Relaxed structures: MgNiO3

In MgNiO3, a fraction x of the Ni atoms was replaced by Pd. Every composition used one cell of 10 atoms with 2 of these sites, and the atoms and the lattice relaxed.

MgNiO3 (R-3), relaxed in r2SCAN (VASP):
{"group": "R-3", "cell": {"a": 4.883, "c": 13.486}, "sites": [["Mg", "6c", 0, 0, 0.1396], ["Ni", "6c", 0, 0, 0.34], ["O", "18f", 0.0183, 0.3777, 0.9226]]}

MgNiO3 (R-3), relaxed in TM (VASP):
{"group": "R-3", "cell": {"a": 4.907, "c": 13.478}, "sites": [["Mg", "6c", 0, 0, 0.1394], ["Ni", "6c", 0, 0, 0.3403], ["O", "18f", 0.0188, 0.3779, 0.922]]}

MgNiO3 (R-3), relaxed in LDA+U (SIESTA):
{"group": "R-3", "cell": {"a": 4.852, "c": 13.369}, "sites": [["Mg", "6c", 0, 0, 0.1381], ["Ni", "6c", 0, 0, 0.3403], ["O", "18f", 0.0183, 0.3809, 0.9226]]}

Mg2NiPdO6 (R3), relaxed in PBEsol (VASP):
{"group": "R3", "cell": {"a": 5.023, "c": 13.562}, "sites": [["Mg", "3a", 0, 0, 0.1392], ["Mg", "3a", 0, 0, 0.8609], ["Ni", "3a", 0, 0, 0.6598], ["O", "9b", 0.0053, 0.369, 0.9205], ["O", "9b", 0.0445, 0.6742, 0.4122], ["Pd", "3a", 0, 0, 0.342]]}

Mg2NiPdO6 (R3), relaxed in TM (VASP):
{"group": "R3", "cell": {"a": 5.038, "c": 13.578}, "sites": [["Mg", "3a", 0, 0, 0.1395], ["Mg", "3a", 0, 0, 0.8596], ["Ni", "3a", 0, 0, 0.3405], ["O", "9b", 0.0044, 0.7099, 0.2538], ["O", "9b", 0.0352, 0.3389, 0.4138], ["Pd", "3a", 0, 0, 0.6576]]}

Mg2NiPdO6 (R3), relaxed in LDA+U (SIESTA):
{"group": "R3", "cell": {"a": 4.992, "c": 13.431}, "sites": [["Mg", "3a", 0, 0, 0.1381], ["Mg", "3a", 0, 0, 0.8608], ["Ni", "3a", 0, 0, 0.3406], ["O", "9b", 0.0075, 0.7129, 0.2545], ["O", "9b", 0.0374, 0.3376, 0.4132], ["Pd", "3a", 0, 0, 0.6574]]}

MgPdO3 (R-3), relaxed in PBEsol (VASP):
{"group": "R-3", "cell": {"a": 5.134, "c": 13.758}, "sites": [["Mg", "6c", 0, 0, 0.1399], ["O", "18f", 0.0127, 0.7035, 0.2519], ["Pd", "6c", 0, 0, 0.3419]]}

MgPdO3 (R-3), relaxed in TM (VASP):
{"group": "R-3", "cell": {"a": 5.147, "c": 13.792}, "sites": [["Mg", "6c", 0, 0, 0.1408], ["O", "18f", 0.0107, 0.7028, 0.251], ["Pd", "6c", 0, 0, 0.3421]]}

MgPdO3 (R-3), relaxed in HSE06 (VASP):
{"group": "R-3", "cell": {"a": 5.107, "c": 13.83}, "sites": [["Mg", "6c", 0, 0, 0.1402], ["O", "18f", 0.0123, 0.309, 0.2529], ["Pd", "6c", 0, 0, 0.3411]]}

MgPdO3 (R-3), relaxed in LDA+U (SIESTA):
{"group": "R-3", "cell": {"a": 5.116, "c": 13.585}, "sites": [["Mg", "6c", 0, 0, 0.139], ["O", "18f", 0.0139, 0.3086, 0.2516], ["Pd", "6c", 0, 0, 0.3426]]}
